Relaxed structures from a DFT study of interstitial H in amorphous InGaZnO4 (cooled at 270 K/ps)

They can include metastable forms and reference structures, such as a clean host or a free molecule. Learned potentials proposed many of the starting structures, and made any amorphous part.

A periodic cell (Ga24HIn24O96Zn24, charge +1), relaxed in r2SCAN:
169
Lattice="13.0541 0 0 0 13.0541 0 0 0 13.0541" pbc="T T T"
O 11.216 4.268 0.202
O 9.749 1.987 0.283
O 4.315 11.803 0.263
In 4.683 6.83 0.422
O 9.976 11.775 0.43
O 7.182 10.281 0.608
O 9.634 8.199 0.744
Zn 6.706 4.582 0.945
Zn 3.735 3.448 1.026
In 2.503 12.643 1.032
O 0.015 2.373 1.09
O 0.287 12.182 1.067
Ga 11.238 2.691 1.237
O 4.719 9.175 1.224
O 2.185 10.039 1.188
Zn 9.447 0.327 1.339
O 8.771 4.892 1.33
In 9.104 10.126 1.342
Ga 0.413 10.162 1.586
Zn 6.649 1.662 1.66
O 6.271 6.305 1.684
O 3.055 1.61 1.769
Zn 12.349 6.982 1.796
Zn 9.382 6.69 1.922
In 5.561 11.025 1.871
O 5.684 3.287 2.002
O 0.456 5.202 2.03
O 3.086 6.985 2.004
Ga 3.152 8.829 2.199
O 5.767 0.074 2.442
O 12.981 8.615 2.496
O 11.034 0.589 2.571
O 8.277 1.169 2.676
In 1.421 2.519 2.689
Ga 12.582 12.756 2.696
O 2.888 4.162 2.779
Ga 2.041 5.807 2.891
O 3.224 12.116 2.917
O 10.984 3.273 2.995
Zn 9.201 4.279 3.078
O 11.02 6.331 3.085
O 10.063 10.048 3.154
Zn 4.131 0.756 3.352
Ga 6.641 6.44 3.442
O 0.079 11.087 3.366
O 6.927 10.856 3.523
Zn 4.703 3.857 3.613
O 8.444 6.146 3.695
O 0.699 0.676 3.785
In 12.393 4.772 3.84
O 3.349 9.055 3.951
In 9.942 1.572 4.129
O 6.292 8.083 4.13
In 11.97 9.363 4.137
Zn 1.798 12.03 4.141
In 7.097 12.928 4.068
O 5.239 5.596 4.356
O 1.033 6.272 4.395
O 0.779 3.249 4.617
O 4.2 2.238 4.662
O 9.002 3.383 4.742
Ga 9.464 10.862 4.674
O 9.076 12.662 4.723
Ga 6.716 9.663 4.931
In 9.995 6.505 5.113
In 4.474 7.629 5.112
Zn 13.011 1.627 5.442
O 5.353 12.815 5.353
Zn 2.375 9.739 5.46
O 11.407 5.03 5.637
O 10.889 8.296 5.552
O 11.103 10.963 5.595
O 0.474 9.116 5.658
O 7.231 1.71 5.838
O 8.317 9.943 5.782
Ga 1.209 7.354 5.882
O 2.472 11.597 5.897
O 11.168 1.466 5.963
In 2.596 3.03 6.014
O 5.23 9.673 6.016
Ga 8.031 3.428 6.25
Ga 5.388 1.327 6.324
O 3.21 5 6.282
H 7.865 1.125 6.389
Zn 5.066 5.024 6.355
O 2.862 8.033 6.358
Zn 4.502 11.471 6.473
Zn 10.615 12.594 6.522
O 6.824 4.602 6.797
O 1.332 1.33 6.88
O 8.962 6.931 6.872
Zn 9.507 8.793 6.882
Zn 12.337 10.161 6.906
O 5.368 6.939 7.045
Zn 1.236 12.45 7.153
O 9.092 0.527 7.302
O 4.23 2.397 7.266
In 12.504 4.772 7.314
O 0.744 6.496 7.441
O 12.285 12.184 7.638
Ga 10.392 1.9 7.784
O 9.087 3.275 7.805
O 1.288 3.787 7.761
In 7.259 6.479 7.856
O 6.036 0.614 8.038
Zn 2.469 5.44 8.016
In 4.885 8.767 8.024
O 4.628 10.855 8.328
O 11.826 3.019 8.394
Zn 7.793 0.01 8.565
Ga 1.2 2.171 8.638
O 12.641 9.25 8.586
O 9.711 9.719 8.629
O 6.921 8.472 8.743
O 1.803 11.66 8.759
O 11.803 5.697 9.112
Zn 12.905 7.262 9.06
In 4.679 1.662 9.177
O 3.23 8.432 9.193
O 10.581 0.86 9.413
Ga 12.097 12.844 9.382
Ga 8.5 3.728 9.509
O 7.513 5.25 9.55
In 1.686 9.746 9.494
Ga 8.05 9.713 9.466
O 7.357 11.447 9.541
Ga 11.219 9.764 9.677
O 0.491 0.875 9.792
O 2.709 2.128 9.801
O 2.943 5.452 9.846
Ga 5.502 11.374 9.815
Ga 11.673 4.105 9.972
O 8.031 2.041 10.302
O 11.739 11.355 10.45
In 2.372 12.722 10.43
O 4.595 12.902 10.463
O 5.245 2.982 10.64
Zn 2.845 7.175 10.614
O 0.869 8.011 10.578
O 10.004 3.727 10.721
O 11.151 8.491 11.031
O 13 3.66 11.108
In 3.437 3.971 11.16
O 8.39 9.174 11.247
O 5.438 10.149 11.236
In 10.046 1.601 11.297
Zn 7.273 6.05 11.299
O 2.178 10.774 11.264
Ga 6.769 2.619 11.578
O 9.224 6.219 11.757
O 11.868 0.733 11.959
Ga 9.636 7.951 11.958
Ga 12.791 8.312 11.999
In 0.621 1.886 12.064
O 6.29 7.433 12.138
O 7.564 4.153 12.229
Ga 6.738 9.213 12.192
Zn 5.185 0.068 12.321
O 2.141 0.532 12.272
O 3.291 7.826 12.305
In 3.608 9.88 12.44
In 11.858 11.795 12.542
Ga 9.485 4.604 12.644
O 2.036 3.598 12.702
O 6.497 1.292 12.791
O 4.557 4.772 12.846
In 0.228 4.767 12.959
O 12.706 6.787 12.964
O 12.558 9.847 13.009

A periodic cell (Ga24HIn24O96Zn24, charge +1), relaxed in HSE06:
169
Lattice="13.0541 0 0 0 13.0541 0 0 0 13.0541" pbc="T T T"
O 11.186 4.328 0.192
O 9.866 1.951 0.308
O 4.317 11.836 0.273
In 4.684 6.837 0.393
O 10.001 11.768 0.464
O 7.199 10.294 0.645
O 9.648 8.22 0.773
Zn 3.69 3.449 0.933
Zn 6.684 4.599 0.969
In 2.478 12.645 1.012
O 0.034 2.381 1.11
O 0.259 12.205 1.067
Ga 11.283 2.782 1.242
O 4.74 9.24 1.223
O 2.188 10.055 1.176
Zn 9.497 0.331 1.389
O 8.75 4.899 1.366
In 9.108 10.142 1.37
O 3.023 1.612 1.632
Ga 0.42 10.172 1.558
Zn 6.641 1.692 1.702
O 6.246 6.332 1.69
Zn 12.269 6.99 1.713
O 0.363 5.285 1.94
O 3.059 7.05 1.924
In 5.577 11.084 1.879
O 5.654 3.314 2.013
Zn 9.342 6.698 1.958
Ga 3.185 8.874 2.187
O 12.875 8.635 2.404
O 5.73 0.125 2.487
O 2.819 4.246 2.571
O 11.003 0.482 2.72
O 8.281 1.15 2.682
Ga 1.978 5.859 2.736
Ga 12.597 12.751 2.721
In 1.542 2.49 2.793
O 3.174 12.135 2.893
O 10.962 3.284 2.991
Zn 9.173 4.268 3.13
O 10.99 6.38 3.109
O 9.995 10.131 3.217
Zn 4.068 0.78 3.292
O 0.081 11.06 3.339
Ga 6.616 6.458 3.45
Zn 4.553 3.912 3.548
O 6.873 10.949 3.555
O 8.417 6.142 3.732
O 0.702 0.657 3.818
In 12.381 4.779 3.8
O 3.36 9.077 3.938
In 11.898 9.382 4.031
O 6.308 8.11 4.139
In 7.02 13.046 4.147
In 9.911 1.554 4.155
Zn 1.802 12.027 4.165
O 3.613 2.337 4.34
O 5.192 5.623 4.339
O 1.048 6.184 4.307
O 0.68 3.265 4.583
O 9.056 3.355 4.806
Ga 9.456 10.953 4.768
Ga 6.676 9.725 4.912
O 8.973 12.729 4.889
In 9.994 6.525 5.128
In 4.493 7.677 5.121
Zn 13.008 1.651 5.446
Zn 2.269 9.65 5.42
O 6.947 1.806 5.511
O 0.418 8.925 5.491
O 5.293 12.754 5.453
O 11.444 5.116 5.619
O 10.829 8.372 5.588
O 11.139 10.939 5.622
Ga 1.221 7.223 5.79
O 8.266 9.992 5.789
O 2.373 11.495 5.917
O 11.157 1.419 6.011
In 2.591 2.949 6.049
O 5.202 9.644 6.02
Ga 7.877 3.253 6.175
O 3.248 4.878 6.347
Zn 5.091 5.051 6.32
O 2.828 7.942 6.285
H 8.802 0.132 6.541
Ga 5.579 1.149 6.519
Zn 4.367 11.405 6.476
Zn 10.991 12.523 6.641
Zn 12.086 9.538 6.75
O 6.837 4.574 6.783
O 1.318 1.328 6.895
O 8.952 6.913 6.872
Zn 9.296 8.793 6.921
O 5.405 6.955 7.059
O 4.202 2.133 7.199
Zn 1.203 12.419 7.216
In 12.485 4.784 7.308
O 9.234 0.209 7.419
O 0.735 6.475 7.399
Ga 10.421 1.9 7.759
O 8.923 3.024 7.779
O 1.237 3.78 7.772
In 7.266 6.414 7.847
O 12.399 12.328 7.866
Zn 2.45 5.417 8.007
In 5.007 8.799 8.05
O 6.25 0.771 8.219
O 4.806 10.879 8.327
O 11.72 3.102 8.371
O 12.629 9.238 8.546
Ga 1.274 2.171 8.642
O 9.714 9.734 8.636
O 7.019 8.484 8.734
O 2.024 11.67 8.741
Zn 7.939 0.191 8.905
Zn 12.942 7.265 9.048
O 11.816 5.728 9.108
O 3.286 8.49 9.12
In 4.688 1.7 9.191
O 10.526 0.929 9.428
Ga 8.472 3.653 9.466
O 7.533 5.206 9.537
In 1.74 9.778 9.459
Ga 8.084 9.758 9.522
Ga 11.24 9.809 9.649
Ga 12.094 12.974 9.578
O 7.43 11.499 9.67
O 0.582 0.934 9.837
O 2.77 2.26 9.786
O 2.961 5.507 9.822
Ga 5.569 11.417 9.854
Ga 11.626 4.148 9.963
O 8.046 1.977 10.354
O 0.905 8.07 10.529
O 11.723 11.369 10.474
In 2.402 12.696 10.454
O 4.611 12.936 10.465
O 5.286 3.027 10.626
Zn 2.913 7.244 10.553
O 9.957 3.745 10.689
O 11.159 8.533 11.014
O 12.891 3.636 11.133
In 3.456 4.02 11.106
In 10.087 1.675 11.332
Zn 7.294 6.06 11.276
O 8.404 9.193 11.29
O 5.468 10.177 11.261
O 2.201 10.758 11.257
Ga 6.77 2.634 11.602
O 11.908 0.679 11.794
O 9.222 6.261 11.776
Ga 12.815 8.35 11.945
Ga 9.669 7.986 11.977
In 0.641 1.913 12.088
O 6.312 7.444 12.14
O 7.576 4.159 12.248
Ga 6.75 9.227 12.228
Zn 5.166 0.115 12.337
O 2.121 0.519 12.252
O 3.356 7.867 12.255
In 3.637 9.909 12.447
O 2.007 3.646 12.595
In 11.844 11.789 12.551
Ga 9.454 4.661 12.674
O 6.479 1.331 12.821
O 4.551 4.795 12.801
In 0.212 4.803 12.901
O 12.686 6.812 12.873
O 12.606 9.874 12.962

A periodic cell (Ga24HIn24O96Zn24, charge +1), relaxed in r2SCAN:
169
Lattice="13.0541 0 0 0 13.0541 0 0 0 13.0541" pbc="T T T"
O 11.224 4.291 0.227
O 4.339 11.802 0.258
O 9.763 1.995 0.357
In 4.697 6.795 0.423
O 9.985 11.763 0.499
O 7.195 10.276 0.657
O 9.684 8.197 0.815
Zn 3.745 3.407 1.028
Zn 6.736 4.587 1.007
In 2.511 12.626 1.018
O 0.015 2.359 1.122
O 0.309 12.187 1.083
O 4.747 9.179 1.23
O 2.205 10.01 1.168
Ga 11.25 2.729 1.274
Zn 9.474 0.325 1.407
O 8.799 4.875 1.381
In 9.104 10.119 1.409
Ga 0.444 10.158 1.587
Zn 6.674 1.687 1.704
O 6.283 6.315 1.715
O 3.064 1.584 1.78
Zn 12.345 6.966 1.762
In 5.554 11.044 1.904
O 0.439 5.211 2.001
Zn 9.405 6.665 1.975
O 3.098 6.969 1.975
O 5.694 3.306 2.055
Ga 3.176 8.813 2.19
O 5.775 0.094 2.442
O 12.996 8.591 2.456
O 11.043 0.539 2.659
O 8.294 1.182 2.713
In 1.432 2.485 2.71
Ga 12.606 12.736 2.723
O 2.874 4.146 2.753
Ga 2.04 5.792 2.843
O 3.227 12.053 2.889
O 10.989 3.28 3.033
Zn 9.164 4.218 3.131
O 11.052 6.402 3.139
O 10.034 10.024 3.237
Zn 4.118 0.697 3.35
O 0.093 11.05 3.359
Ga 6.655 6.432 3.478
Zn 4.672 3.879 3.619
O 6.906 10.9 3.561
O 8.458 6.114 3.739
O 0.733 0.644 3.812
In 12.401 4.775 3.84
O 3.344 9.013 3.948
In 11.956 9.32 4.072
In 7.061 12.998 4.12
In 9.955 1.532 4.199
O 6.329 8.081 4.164
Zn 1.829 11.996 4.152
O 5.229 5.599 4.377
O 1.067 6.198 4.376
O 4.06 2.256 4.637
O 0.758 3.231 4.622
O 9.011 3.333 4.802
Ga 9.486 10.9 4.758
O 9.026 12.67 4.796
Ga 6.709 9.687 4.939
In 10.015 6.507 5.145
In 4.493 7.627 5.121
O 5.159 12.825 5.244
Zn 13.031 1.592 5.471
Zn 2.349 9.698 5.456
O 11.433 5.058 5.643
O 0.485 8.969 5.552
O 11.171 10.917 5.613
O 6.994 1.705 5.723
O 10.914 8.323 5.657
O 8.301 9.965 5.824
Ga 1.279 7.258 5.86
O 2.435 11.545 5.916
O 11.194 1.433 5.994
In 2.509 3.099 6.025
O 5.22 9.675 6.019
Ga 5.158 1.424 6.113
Ga 7.888 3.292 6.204
O 3.145 5.062 6.289
Zn 5.01 4.994 6.385
O 2.881 8.019 6.374
Zn 4.482 11.49 6.497
Zn 10.851 12.521 6.593
O 6.785 4.565 6.782
Zn 12.158 9.65 6.793
O 1.382 1.316 6.89
O 8.947 6.9 6.879
Zn 9.389 8.766 6.913
O 5.366 6.915 7.054
O 4.227 2.545 7.247
Zn 1.196 12.391 7.178
Zn 7.603 0.544 7.376
In 12.479 4.792 7.35
O 9.36 0.228 7.529
O 0.747 6.49 7.451
Ga 10.385 1.834 7.833
O 8.885 3.015 7.816
O 1.256 3.772 7.817
In 7.244 6.391 7.847
O 12.376 12.28 7.771
O 5.835 0.477 7.855
In 4.907 8.746 8.021
Zn 2.447 5.434 8.057
O 4.751 10.827 8.331
O 11.684 3.113 8.366
Ga 1.292 2.126 8.644
O 12.654 9.241 8.585
O 9.722 9.646 8.673
O 6.938 8.375 8.768
O 1.987 11.701 8.751
In 4.761 1.702 9.109
Zn 12.948 7.262 9.102
O 11.828 5.724 9.168
O 3.253 8.459 9.202
H 7.973 11.943 9.191
O 10.679 0.999 9.54
Ga 8.486 3.665 9.524
Ga 8.103 9.509 9.545
In 1.728 9.802 9.495
Ga 12.115 12.913 9.487
O 7.551 5.223 9.56
Ga 11.254 9.788 9.688
O 7.431 11.292 9.661
O 2.798 2.079 9.78
Ga 5.512 11.389 9.843
O 0.547 0.916 9.866
O 2.93 5.452 9.875
Ga 11.644 4.109 9.99
O 8.023 2.066 10.422
In 2.449 12.775 10.441
O 11.743 11.369 10.483
O 4.694 12.947 10.464
O 5.28 3.037 10.578
Zn 2.866 7.193 10.611
O 0.909 8.068 10.585
O 9.982 3.756 10.758
O 12.975 3.642 11.117
O 11.176 8.515 11.052
In 3.451 3.951 11.161
O 5.494 10.15 11.244
Zn 7.309 6.057 11.303
O 8.413 9.127 11.332
O 2.23 10.814 11.274
In 10.018 1.628 11.375
Ga 6.742 2.684 11.621
O 9.246 6.236 11.802
O 11.865 0.719 12.008
Ga 9.704 7.947 12.032
Ga 12.823 8.334 12.002
In 0.611 1.87 12.084
O 6.298 7.42 12.154
O 2.19 0.566 12.286
O 7.552 4.205 12.284
O 3.329 7.825 12.303
Ga 6.744 9.196 12.262
Zn 5.187 0.106 12.355
In 3.64 9.877 12.442
In 11.849 11.79 12.582
O 2.034 3.579 12.687
Ga 9.488 4.613 12.669
O 6.426 1.384 12.844
O 4.561 4.734 12.855
In 0.236 4.767 12.932
O 12.709 6.788 12.929
O 12.579 9.856 13.019

A periodic cell (Ga24HIn24O96Zn24, charge +1), relaxed in HSE06:
169
Lattice="13.0541 0 0 0 13.0541 0 0 0 13.0541" pbc="T T T"
O 11.219 4.321 0.228
O 4.334 11.815 0.279
O 9.802 1.992 0.352
In 4.701 6.786 0.41
O 10.005 11.757 0.499
O 7.215 10.27 0.668
O 9.681 8.203 0.811
Zn 3.739 3.415 1.025
Zn 6.75 4.591 1.024
In 2.507 12.645 1.024
O 0.01 2.364 1.12
O 0.301 12.18 1.092
O 4.754 9.203 1.238
O 2.203 9.987 1.178
Ga 11.256 2.768 1.271
Zn 9.505 0.333 1.411
O 8.801 4.874 1.383
In 9.127 10.122 1.398
Ga 0.446 10.163 1.582
Zn 6.669 1.675 1.706
O 6.266 6.313 1.722
O 3.047 1.596 1.774
Zn 12.351 6.962 1.761
In 5.576 11.049 1.892
O 5.697 3.304 2.049
O 0.437 5.21 1.989
Zn 9.398 6.668 1.975
O 3.096 6.968 1.954
Ga 3.193 8.806 2.189
O 12.922 8.621 2.438
O 5.766 0.088 2.453
O 11.03 0.506 2.706
O 8.288 1.159 2.715
In 1.422 2.484 2.705
O 2.867 4.142 2.739
Ga 12.604 12.733 2.729
Ga 2.042 5.787 2.818
O 3.189 12.084 2.891
O 11 3.278 3.036
Zn 9.196 4.232 3.144
O 11.043 6.373 3.13
O 10.015 10.055 3.238
Zn 4.109 0.707 3.348
O 0.091 11.052 3.364
Ga 6.649 6.437 3.48
Zn 4.667 3.879 3.608
O 6.876 10.906 3.568
O 8.454 6.119 3.743
O 0.72 0.654 3.807
In 12.409 4.775 3.838
O 3.347 9 3.944
In 11.935 9.353 4.066
In 7.046 12.992 4.122
In 9.934 1.513 4.209
O 6.326 8.081 4.169
Zn 1.812 12.008 4.165
O 5.222 5.607 4.373
O 1.073 6.185 4.35
O 4.067 2.259 4.645
O 0.767 3.23 4.61
O 9.007 3.314 4.801
Ga 9.474 10.911 4.769
O 8.99 12.672 4.819
Ga 6.7 9.688 4.934
In 10.022 6.511 5.137
In 4.499 7.643 5.125
O 5.169 12.824 5.266
Zn 2.326 9.668 5.444
Zn 13.024 1.603 5.468
O 0.466 8.935 5.53
O 11.454 5.088 5.637
O 10.888 8.333 5.63
O 11.155 10.912 5.625
O 6.988 1.709 5.73
Ga 1.273 7.23 5.84
O 8.288 9.962 5.815
O 2.418 11.514 5.919
O 11.186 1.43 5.992
In 2.514 3.079 6.024
O 5.218 9.664 6.023
Ga 5.161 1.415 6.129
Ga 7.884 3.291 6.202
O 3.15 5.019 6.311
O 2.87 7.984 6.344
Zn 5.015 5.024 6.373
Zn 4.468 11.473 6.493
Zn 10.868 12.517 6.616
O 6.79 4.572 6.771
Zn 12.146 9.598 6.779
O 1.386 1.313 6.881
O 8.945 6.892 6.863
Zn 9.364 8.762 6.907
O 5.387 6.93 7.052
Zn 1.209 12.387 7.2
O 4.195 2.493 7.259
Zn 7.619 0.555 7.366
In 12.465 4.794 7.355
O 0.74 6.474 7.434
O 9.372 0.219 7.551
Ga 10.374 1.833 7.833
O 8.856 2.992 7.822
O 1.227 3.751 7.818
In 7.255 6.383 7.838
O 12.388 12.302 7.79
O 5.856 0.496 7.878
In 4.939 8.747 8.027
Zn 2.425 5.404 8.063
O 4.785 10.817 8.332
O 11.627 3.151 8.355
Ga 1.323 2.109 8.636
O 12.649 9.244 8.581
O 9.724 9.629 8.677
O 6.954 8.368 8.77
O 2.005 11.698 8.772
In 4.766 1.695 9.117
Zn 12.959 7.273 9.087
O 11.846 5.73 9.171
O 3.269 8.465 9.175
H 7.977 11.941 9.214
O 10.691 1.025 9.547
Ga 8.485 3.661 9.527
O 7.555 5.222 9.549
In 1.763 9.805 9.507
Ga 12.114 12.928 9.501
Ga 8.11 9.508 9.55
Ga 11.258 9.791 9.685
O 7.434 11.285 9.667
O 2.81 2.066 9.784
O 0.558 0.921 9.86
O 2.937 5.451 9.879
Ga 5.515 11.383 9.852
Ga 11.632 4.12 9.986
O 8.036 2.077 10.445
O 11.728 11.375 10.48
In 2.452 12.775 10.455
O 4.691 12.937 10.467
O 5.274 3.021 10.59
Zn 2.892 7.206 10.595
O 0.92 8.087 10.572
O 9.976 3.769 10.762
O 12.934 3.635 11.134
O 11.181 8.524 11.058
In 3.454 3.957 11.157
Zn 7.314 6.058 11.296
O 8.412 9.123 11.333
O 5.503 10.165 11.269
O 2.272 10.812 11.269
In 10.037 1.646 11.375
Ga 6.744 2.684 11.629
O 9.245 6.246 11.804
O 11.876 0.706 11.984
Ga 9.708 7.954 12.029
Ga 12.836 8.339 11.993
In 0.602 1.876 12.082
O 6.31 7.422 12.166
Zn 5.198 0.093 12.349
O 2.151 0.55 12.29
O 7.547 4.209 12.288
O 3.371 7.839 12.285
Ga 6.75 9.196 12.272
In 3.649 9.885 12.464
In 11.855 11.789 12.574
O 2.016 3.587 12.654
Ga 9.482 4.628 12.668
O 6.429 1.379 12.842
O 4.535 4.742 12.844
In 0.232 4.776 12.919
O 12.745 6.797 12.923
O 12.613 9.872 12.992

A periodic cell (Ga24HIn24O96Zn24, charge -1), relaxed in r2SCAN:
169
Lattice="13.0541 0 0 0 13.0541 0 0 0 13.0541" pbc="T T T"
O 11.198 4.27 0.226
O 4.449 11.85 0.227
O 9.704 2.02 0.325
In 4.716 6.815 0.441
O 10.041 11.749 0.551
O 7.221 10.179 0.703
O 9.72 8.178 0.757
Zn 4.095 3.216 1.024
O 0.313 12.18 1.038
In 2.63 12.69 0.954
O 0.01 2.374 1.072
Zn 6.806 4.652 1.081
O 4.761 9.201 1.249
O 2.227 10.028 1.151
Ga 11.231 2.681 1.27
Zn 9.425 0.326 1.364
O 8.825 4.889 1.389
In 9.147 10.087 1.381
Ga 0.462 10.206 1.544
Zn 6.638 1.72 1.706
O 6.311 6.39 1.741
Zn 12.398 6.982 1.739
O 3.136 1.599 1.751
In 5.597 11.077 1.896
O 0.46 5.216 1.963
Zn 9.455 6.667 1.963
O 3.105 7.009 1.97
O 5.826 3.414 2.221
Ga 3.187 8.85 2.198
O 13.019 8.629 2.415
O 5.782 0.128 2.495
O 11.078 0.666 2.528
In 1.492 2.536 2.617
Ga 12.611 12.787 2.642
O 8.29 1.241 2.655
O 2.933 4.157 2.69
Ga 2.078 5.775 2.796
O 3.212 12.079 2.868
O 10.975 3.322 3.011
O 11.089 6.449 3.127
Zn 9.127 4.206 3.157
O 10.01 9.936 3.236
O 0.049 11.089 3.327
Zn 4.117 0.68 3.429
Ga 6.659 6.459 3.511
O 6.878 10.944 3.598
O 0.752 0.673 3.726
Zn 4.653 3.883 3.697
O 8.47 6.121 3.734
In 12.418 4.775 3.803
O 3.387 9.067 3.953
In 11.953 9.316 4.034
Zn 1.799 12.009 4.117
In 7.077 0.013 4.168
In 9.964 1.556 4.156
O 6.366 8.099 4.239
O 1.089 6.19 4.326
O 5.204 5.655 4.393
O 3.994 2.251 4.626
O 0.781 3.243 4.557
O 9.097 12.649 4.589
Ga 9.492 10.883 4.729
O 9.056 3.348 4.856
Ga 6.694 9.738 4.969
In 10.026 6.498 5.141
In 4.501 7.656 5.153
O 5.13 12.799 5.323
Zn 13.041 1.606 5.375
O 6.868 1.831 5.415
Zn 2.3 9.676 5.426
O 0.452 8.926 5.517
O 11.481 5.09 5.62
O 10.882 8.336 5.637
O 11.176 10.92 5.585
Ga 1.259 7.214 5.835
O 8.295 10.02 5.843
O 11.221 1.441 5.914
O 2.351 11.521 5.9
In 2.535 3.026 6.015
O 5.217 9.686 6.071
Ga 5.28 1.365 6.225
Ga 7.831 3.2 6.196
O 3.144 5.001 6.318
O 2.842 8 6.337
Zn 5.006 4.997 6.397
Zn 4.399 11.473 6.525
Zn 10.834 12.552 6.535
O 6.785 4.564 6.746
O 1.349 1.272 6.828
Zn 12.118 9.62 6.763
O 8.94 6.901 6.862
Zn 9.354 8.769 6.909
O 5.343 6.923 7.093
O 9.257 0.344 7.233
Zn 1.11 12.362 7.17
O 4.219 2.456 7.26
In 12.472 4.729 7.343
O 0.733 6.442 7.428
Ga 10.269 1.837 7.778
O 8.803 3.038 7.837
O 1.238 3.707 7.818
In 7.239 6.39 7.83
O 12.294 12.298 7.774
O 6.063 0.634 7.896
Zn 2.424 5.383 8.065
In 4.953 8.782 8.075
Zn 7.766 12.896 8.198
O 11.575 3.086 8.338
O 4.624 10.864 8.385
O 12.649 9.223 8.546
Ga 1.291 2.034 8.595
O 9.732 9.673 8.633
O 6.982 8.415 8.734
O 1.864 11.737 8.785
In 4.815 1.681 9.146
O 11.793 5.706 9.126
Zn 12.933 7.245 9.072
O 3.241 8.421 9.15
O 7.381 11.389 9.374
O 10.453 0.912 9.488
Ga 8.354 3.636 9.534
Ga 8.077 9.678 9.481
In 1.768 9.812 9.474
Ga 12.009 12.951 9.483
O 7.504 5.244 9.557
Ga 11.257 9.796 9.648
O 2.792 1.861 9.709
O 0.405 0.989 9.837
Ga 5.572 11.403 9.842
O 2.839 5.459 9.895
Ga 11.532 4.095 9.954
In 2.557 12.777 10.439
O 7.826 2.099 10.511
O 5.216 3.221 10.456
O 0.906 8.075 10.548
O 11.718 11.373 10.463
O 4.774 12.957 10.498
Zn 2.854 7.214 10.609
O 9.883 3.713 10.738
O 11.184 8.505 11.004
O 12.863 3.659 11.078
In 3.43 4.018 11.221
O 5.529 10.105 11.208
O 2.34 10.799 11.233
Zn 7.314 6.073 11.296
O 8.433 9.171 11.269
In 9.858 1.575 11.354
Ga 6.536 2.815 11.682
O 9.265 6.223 11.768
O 11.756 0.722 11.943
In 0.529 1.872 11.986
Ga 9.697 7.949 11.965
Ga 12.821 8.332 11.97
O 6.33 7.426 12.168
Ga 6.791 9.202 12.235
O 2.01 0.486 12.253
O 7.513 4.261 12.312
O 3.377 7.843 12.283
H 7.327 12.747 12.3
Zn 5.755 12.996 12.35
In 3.713 9.905 12.455
O 1.951 3.551 12.587
In 11.861 11.805 12.55
Ga 9.472 4.592 12.657
In 0.194 4.741 12.897
O 4.558 4.749 12.895
O 12.718 6.786 12.899
O 5.732 1.852 12.996
O 12.602 9.862 12.97
